Relaxed structures from a DFT study of SiClF adsorbed on Co/Si-terminated CoSi(100)

They can include metastable forms and reference structures, such as a clean host or a free molecule. Learned potentials proposed many of the starting structures, and made any amorphous part.

A slab (ClCo48FSi49), relaxed in rev-vdW-DF2 with the first 48 atoms held:
99
Lattice="12.4992 0 0 -3.1248 9.3744 0 0 0 25" pbc="T T F"
Co 0 2.219 6
Co 6.25 2.219 6
Co 3.125 5.344 6
Co 9.374 5.344 6
Co 0 8.469 6
Co 6.25 8.469 6
Si 0.983 0 6.055
Si 7.232 0 6.055
Si 4.107 3.125 6.055
Si 10.357 3.125 6.055
Si 0.983 6.25 6.055
Si 7.232 6.25 6.055
Si 4.687 0.58 6.874
Si 10.937 0.58 6.874
Co 2.468 1.562 6.929
Co 8.718 1.562 6.929
Si 1.562 3.704 6.874
Si 7.812 3.704 6.874
Co -0.657 4.687 6.929
Co 5.593 4.687 6.929
Si -1.562 6.829 6.874
Si 4.687 6.829 6.874
Co 2.468 7.812 6.929
Co 8.718 7.812 6.929
Co 4.687 2.468 8.21
Co 10.937 2.468 8.21
Co 1.562 5.593 8.21
Co 7.812 5.593 8.21
Co -1.562 8.718 8.21
Co 4.687 8.718 8.21
Si 0.58 1.562 8.264
Si 6.829 1.562 8.264
Si 3.704 4.687 8.264
Si 9.954 4.687 8.264
Si 0.58 7.812 8.264
Si 6.829 7.812 8.264
Co 5.344 0 9.139
Co 11.594 0 9.139
Si 3.125 0.983 9.084
Si 9.374 0.983 9.084
Co 2.219 3.125 9.139
Co 8.469 3.125 9.139
Si 0 4.107 9.084
Si 6.25 4.107 9.084
Co -0.906 6.25 9.139
Co 5.344 6.25 9.139
Si 3.125 7.232 9.084
Si 9.374 7.232 9.084
Co 0.006 2.213 10.43
Co 6.257 2.215 10.421
Co 3.137 5.333 10.426
Co 9.386 5.356 10.432
Co 0.011 8.465 10.421
Co 6.266 8.465 10.429
Si 0.986 0.002 10.492
Si 4.112 3.121 10.498
Si 10.357 3.133 10.487
Si 0.981 6.246 10.491
Si 7.237 6.254 10.498
Si 4.103 9.367 10.481
Si 4.695 0.568 11.3
Si 10.95 0.585 11.309
Co 2.495 1.535 11.305
Co 8.724 1.554 11.292
Si 1.568 3.691 11.301
Si 7.828 3.692 11.312
Co 5.624 4.645 11.329
Co -0.649 4.662 11.316
Si -1.554 6.837 11.302
Si 4.698 6.791 11.302
Co 2.479 7.778 11.308
Co 8.723 7.824 11.354
Co 4.749 2.485 12.624
Co 1.61 5.611 12.605
Co 7.843 5.6 12.619
Co -1.516 8.746 12.618
Co 4.7 8.691 12.586
Co 11.01 2.499 12.662
Si 0.626 1.526 12.818
Si 3.732 4.658 12.842
Si 9.957 4.731 12.803
Si 0.61 7.796 12.85
Si 6.861 7.755 12.847
Si 6.858 1.551 12.852
Si 9.345 0.83 13.353
Co 2.211 3.066 13.404
Co -0.923 6.214 13.402
Co 5.341 6.168 13.422
Co 2.218 9.318 13.392
Si 3.226 0.944 13.473
Co 8.562 3.002 13.483
Si 6.385 4.044 13.514
Si 0.11 4.075 13.466
Si 3.207 7.171 13.471
Si 9.461 7.226 13.505
Co 8.395 9.358 13.521
Si 10.314 2.658 14.854
Cl 11.328 0.844 15.738
F 10.754 3.666 16.043

A slab (ClCo48FSi49), relaxed in rev-vdW-DF2 with the first 48 atoms held:
99
Lattice="12.4992 0 0 -3.1248 9.3744 0 0 0 25" pbc="T T F"
Co 0 2.219 6
Co 6.25 2.219 6
Co 3.125 5.344 6
Co 9.374 5.344 6
Co 0 8.469 6
Co 6.25 8.469 6
Si 0.983 0 6.055
Si 7.232 0 6.055
Si 4.107 3.125 6.055
Si 10.357 3.125 6.055
Si 0.983 6.25 6.055
Si 7.232 6.25 6.055
Si 4.687 0.58 6.874
Si 10.937 0.58 6.874
Co 2.468 1.562 6.929
Co 8.718 1.562 6.929
Si 1.562 3.704 6.874
Si 7.812 3.704 6.874
Co -0.657 4.687 6.929
Co 5.593 4.687 6.929
Si -1.562 6.829 6.874
Si 4.687 6.829 6.874
Co 2.468 7.812 6.929
Co 8.718 7.812 6.929
Co 4.687 2.468 8.21
Co 10.937 2.468 8.21
Co 1.562 5.593 8.21
Co 7.812 5.593 8.21
Co -1.562 8.718 8.21
Co 4.687 8.718 8.21
Si 0.58 1.562 8.264
Si 6.829 1.562 8.264
Si 3.704 4.687 8.264
Si 9.954 4.687 8.264
Si 0.58 7.812 8.264
Si 6.829 7.812 8.264
Co 5.344 0 9.139
Co 11.594 0 9.139
Si 3.125 0.983 9.084
Si 9.374 0.983 9.084
Co 2.219 3.125 9.139
Co 8.469 3.125 9.139
Si 0 4.107 9.084
Si 6.25 4.107 9.084
Co -0.906 6.25 9.139
Co 5.344 6.25 9.139
Si 3.125 7.232 9.084
Si 9.374 7.232 9.084
Co 0.007 2.213 10.42
Co 6.265 2.214 10.422
Co 3.14 5.343 10.422
Co 9.386 5.34 10.428
Co 0.012 8.477 10.432
Co 6.262 8.467 10.427
Si 0.985 0.001 10.5
Si 4.109 3.13 10.49
Si 10.356 3.121 10.494
Si 7.232 6.249 10.494
Si 0.986 6.251 10.486
Si 4.11 9.373 10.494
Si 4.704 0.565 11.302
Si 10.943 0.571 11.305
Co 8.739 1.537 11.316
Si 1.57 3.704 11.288
Si 7.816 3.693 11.306
Co -0.644 4.663 11.304
Co 5.609 4.663 11.308
Si -1.556 6.819 11.308
Si 4.694 6.819 11.305
Co 2.486 7.783 11.311
Co 8.735 7.786 11.313
Co 2.473 1.558 11.352
Co 4.735 2.48 12.589
Co 10.991 2.496 12.623
Co 1.603 5.596 12.597
Co 7.854 5.613 12.611
Co -1.511 8.732 12.623
Co 4.731 8.738 12.612
Si 0.6 1.533 12.836
Si 6.855 1.545 12.844
Si 9.974 4.672 12.837
Si 0.618 7.774 12.845
Si 6.857 7.795 12.848
Si 3.735 4.661 12.863
Co 8.458 3.072 13.413
Co -0.908 6.183 13.42
Co 5.331 6.198 13.409
Co 2.216 9.315 13.412
Co 8.461 9.322 13.408
Si 3.241 0.914 13.489
Si 9.473 0.945 13.474
Co 2.232 3.037 13.481
Si 0.088 4.067 13.453
Si 6.338 4.07 13.473
Si 3.221 7.186 13.473
Si 9.47 7.193 13.476
Si 2.435 2.798 15.554
F 1.366 2.207 16.6
Cl 4.035 3.248 16.785

A slab (ClCo48FSi49), relaxed in rev-vdW-DF2 with the first 48 atoms held:
99
Lattice="12.4992 0 0 -3.1248 9.3744 0 0 0 25" pbc="T T F"
Co 0 2.219 6
Co 6.25 2.219 6
Co 3.125 5.344 6
Co 9.374 5.344 6
Co 0 8.469 6
Co 6.25 8.469 6
Si 0.983 0 6.055
Si 7.232 0 6.055
Si 4.107 3.125 6.055
Si 10.357 3.125 6.055
Si 0.983 6.25 6.055
Si 7.232 6.25 6.055
Si 4.687 0.58 6.874
Si 10.937 0.58 6.874
Co 2.468 1.562 6.929
Co 8.718 1.562 6.929
Si 1.562 3.704 6.874
Si 7.812 3.704 6.874
Co -0.657 4.687 6.929
Co 5.593 4.687 6.929
Si -1.562 6.829 6.874
Si 4.687 6.829 6.874
Co 2.468 7.812 6.929
Co 8.718 7.812 6.929
Co 4.687 2.468 8.21
Co 10.937 2.468 8.21
Co 1.562 5.593 8.21
Co 7.812 5.593 8.21
Co -1.562 8.718 8.21
Co 4.687 8.718 8.21
Si 0.58 1.562 8.264
Si 6.829 1.562 8.264
Si 3.704 4.687 8.264
Si 9.954 4.687 8.264
Si 0.58 7.812 8.264
Si 6.829 7.812 8.264
Co 5.344 0 9.139
Co 11.594 0 9.139
Si 3.125 0.983 9.084
Si 9.374 0.983 9.084
Co 2.219 3.125 9.139
Co 8.469 3.125 9.139
Si 0 4.107 9.084
Si 6.25 4.107 9.084
Co -0.906 6.25 9.139
Co 5.344 6.25 9.139
Si 3.125 7.232 9.084
Si 9.374 7.232 9.084
Co 0.013 2.218 10.435
Co 6.266 2.214 10.43
Co 3.135 5.338 10.422
Co 9.382 5.346 10.437
Co 0.006 8.461 10.425
Co 6.266 8.469 10.42
Si 4.114 3.123 10.49
Si 10.361 3.137 10.478
Si 0.979 6.25 10.491
Si 7.237 6.253 10.502
Si -2.139 9.368 10.492
Si 4.105 9.369 10.484
Si 4.694 0.565 11.303
Si 10.96 0.592 11.286
Co 2.504 1.534 11.299
Co 8.737 1.556 11.299
Si 1.574 3.7 11.3
Si 7.835 3.685 11.339
Co 5.621 4.649 11.312
Co -0.641 4.664 11.315
Si -1.575 6.824 11.317
Si 4.696 6.797 11.298
Co 2.479 7.781 11.311
Co 8.714 7.824 11.345
Co 4.742 2.49 12.613
Co 1.609 5.621 12.606
Co 7.858 5.604 12.629
Co -1.539 8.735 12.624
Co 4.702 8.691 12.587
Co 11.025 2.499 12.653
Si 0.668 1.529 12.798
Si 6.844 1.538 12.831
Si 3.736 4.672 12.84
Si 9.967 4.681 12.82
Si 0.593 7.794 12.837
Si 6.884 7.751 12.884
Si 9.37 0.799 13.332
Co 2.22 3.077 13.395
Co -0.941 6.207 13.42
Co 5.345 6.176 13.405
Co 2.204 9.314 13.405
Co 11.533 0.044 13.501
Si 3.22 0.95 13.48
Co 8.522 2.964 13.507
Si 0.108 4.096 13.475
Si 6.362 4.056 13.476
Si 3.21 7.17 13.475
Si 9.432 7.245 13.546
Si 11.19 1.826 14.837
Cl 9.375 2.734 15.751
F -0.294 2.213 16.037

A slab (ClCo48FSi49), relaxed in rev-vdW-DF2 with the first 48 atoms held:
99
Lattice="12.4992 0 0 -3.1248 9.3744 0 0 0 25" pbc="T T F"
Co 0 2.219 6
Co 6.25 2.219 6
Co 3.125 5.344 6
Co 9.374 5.344 6
Co 0 8.469 6
Co 6.25 8.469 6
Si 0.983 0 6.055
Si 7.232 0 6.055
Si 4.107 3.125 6.055
Si 10.357 3.125 6.055
Si 0.983 6.25 6.055
Si 7.232 6.25 6.055
Si 4.687 0.58 6.874
Si 10.937 0.58 6.874
Co 2.468 1.562 6.929
Co 8.718 1.562 6.929
Si 1.562 3.704 6.874
Si 7.812 3.704 6.874
Co -0.657 4.687 6.929
Co 5.593 4.687 6.929
Si -1.562 6.829 6.874
Si 4.687 6.829 6.874
Co 2.468 7.812 6.929
Co 8.718 7.812 6.929
Co 4.687 2.468 8.21
Co 10.937 2.468 8.21
Co 1.562 5.593 8.21
Co 7.812 5.593 8.21
Co -1.562 8.718 8.21
Co 4.687 8.718 8.21
Si 0.58 1.562 8.264
Si 6.829 1.562 8.264
Si 3.704 4.687 8.264
Si 9.954 4.687 8.264
Si 0.58 7.812 8.264
Si 6.829 7.812 8.264
Co 5.344 0 9.139
Co 11.594 0 9.139
Si 3.125 0.983 9.084
Si 9.374 0.983 9.084
Co 2.219 3.125 9.139
Co 8.469 3.125 9.139
Si 0 4.107 9.084
Si 6.25 4.107 9.084
Co -0.906 6.25 9.139
Co 5.344 6.25 9.139
Si 3.125 7.232 9.084
Si 9.374 7.232 9.084
Co 0.011 2.216 10.428
Co 6.265 2.218 10.422
Co 9.387 5.342 10.427
Co 3.137 5.352 10.432
Co 0.008 8.462 10.42
Co 6.264 8.464 10.423
Si 7.233 0.005 10.492
Si 4.111 3.125 10.487
Si 10.357 3.124 10.494
Si 0.985 6.25 10.498
Si 7.235 6.248 10.494
Si -2.143 9.37 10.494
Si 4.696 0.579 11.288
Si 10.94 0.568 11.306
Co 2.481 1.538 11.303
Co 8.733 1.538 11.31
Si 1.568 3.694 11.308
Si 7.819 3.693 11.306
Co -0.639 4.661 11.314
Co 5.612 4.657 11.312
Si -1.556 6.82 11.305
Si 4.704 6.815 11.302
Co 8.738 7.787 11.316
Co 2.476 7.806 11.35
Co 4.728 2.469 12.598
Co 10.978 2.489 12.61
Co 1.613 5.607 12.62
Co 7.857 5.613 12.612
Co -1.509 8.747 12.622
Co 4.733 8.729 12.594
Si 0.599 1.548 12.836
Si 3.743 4.647 12.844
Si 9.983 4.671 12.849
Si 0.598 7.782 12.825
Si 6.855 7.794 12.845
Si 6.859 1.534 12.872
Co 2.217 3.059 13.42
Co 8.457 3.073 13.41
Co -0.912 6.199 13.41
Co 5.342 6.188 13.411
Co 8.458 9.322 13.413
Si 3.211 0.942 13.452
Si 9.463 0.946 13.474
Si 0.096 4.069 13.477
Si 6.347 4.061 13.472
Si 3.241 7.158 13.487
Si 9.474 7.196 13.475
Co 2.226 9.281 13.479
Si 2.338 8.936 15.547
F 3.55 9.247 16.556
Cl 0.932 8.086 16.805

A slab (ClCo48FSi49), relaxed in rev-vdW-DF2 with the first 48 atoms held:
99
Lattice="12.4992 0 0 -3.1248 9.3744 0 0 0 25" pbc="T T F"
Co 0 2.219 6
Co 6.25 2.219 6
Co 3.125 5.344 6
Co 9.374 5.344 6
Co 0 8.469 6
Co 6.25 8.469 6
Si 0.983 0 6.055
Si 7.232 0 6.055
Si 4.107 3.125 6.055
Si 10.357 3.125 6.055
Si 0.983 6.25 6.055
Si 7.232 6.25 6.055
Si 4.687 0.58 6.874
Si 10.937 0.58 6.874
Co 2.468 1.562 6.929
Co 8.718 1.562 6.929
Si 1.562 3.704 6.874
Si 7.812 3.704 6.874
Co -0.657 4.687 6.929
Co 5.593 4.687 6.929
Si -1.562 6.829 6.874
Si 4.687 6.829 6.874
Co 2.468 7.812 6.929
Co 8.718 7.812 6.929
Co 4.687 2.468 8.21
Co 10.937 2.468 8.21
Co 1.562 5.593 8.21
Co 7.812 5.593 8.21
Co -1.562 8.718 8.21
Co 4.687 8.718 8.21
Si 0.58 1.562 8.264
Si 6.829 1.562 8.264
Si 3.704 4.687 8.264
Si 9.954 4.687 8.264
Si 0.58 7.812 8.264
Si 6.829 7.812 8.264
Co 5.344 0 9.139
Co 11.594 0 9.139
Si 3.125 0.983 9.084
Si 9.374 0.983 9.084
Co 2.219 3.125 9.139
Co 8.469 3.125 9.139
Si 0 4.107 9.084
Si 6.25 4.107 9.084
Co -0.906 6.25 9.139
Co 5.344 6.25 9.139
Si 3.125 7.232 9.084
Si 9.374 7.232 9.084
Co 0.002 2.21 10.405
Co 6.26 2.212 10.426
Co 3.141 5.337 10.427
Co 9.383 5.353 10.428
Co 0.029 8.47 10.421
Co 6.266 8.468 10.428
Si 4.108 3.125 10.503
Si 10.349 3.13 10.477
Si 0.991 6.245 10.489
Si 7.231 6.258 10.507
Si -2.129 9.365 10.471
Si 4.113 9.369 10.498
Si 4.712 0.563 11.304
Si 10.934 0.568 11.325
Co 2.494 1.545 11.336
Co 8.731 1.538 11.317
Si 1.569 3.699 11.29
Si 7.809 3.696 11.307
Co -0.646 4.668 11.291
Co 5.603 4.657 11.322
Si -1.552 6.814 11.302
Si 4.701 6.813 11.31
Co 2.498 7.775 11.314
Co 8.725 7.816 11.348
Co 4.707 2.469 12.623
Co 10.967 2.513 12.586
Co 1.597 5.578 12.609
Co 7.85 5.615 12.619
Co -1.497 8.716 12.571
Co 4.756 8.735 12.619
Si 0.569 1.532 12.656
Si 9.97 4.68 12.836
Si 0.624 7.764 12.833
Si 6.851 1.545 12.852
Si 3.717 4.635 12.912
Si 6.886 7.811 12.909
Co 8.456 3.075 13.416
Co -0.91 6.191 13.419
Co 5.338 6.195 13.409
Co 2.237 9.293 13.404
Si 3.249 0.856 13.507
Si 9.479 0.965 13.48
Co 2.138 2.977 13.498
Si 0.046 4.067 13.451
Si 6.333 4.062 13.48
Si 3.234 7.174 13.47
Si 9.48 7.196 13.485
Co 8.524 9.351 13.52
Si 1.717 1.989 15.333
Cl 0.005 0.677 15.721
F 2.261 2.071 16.843
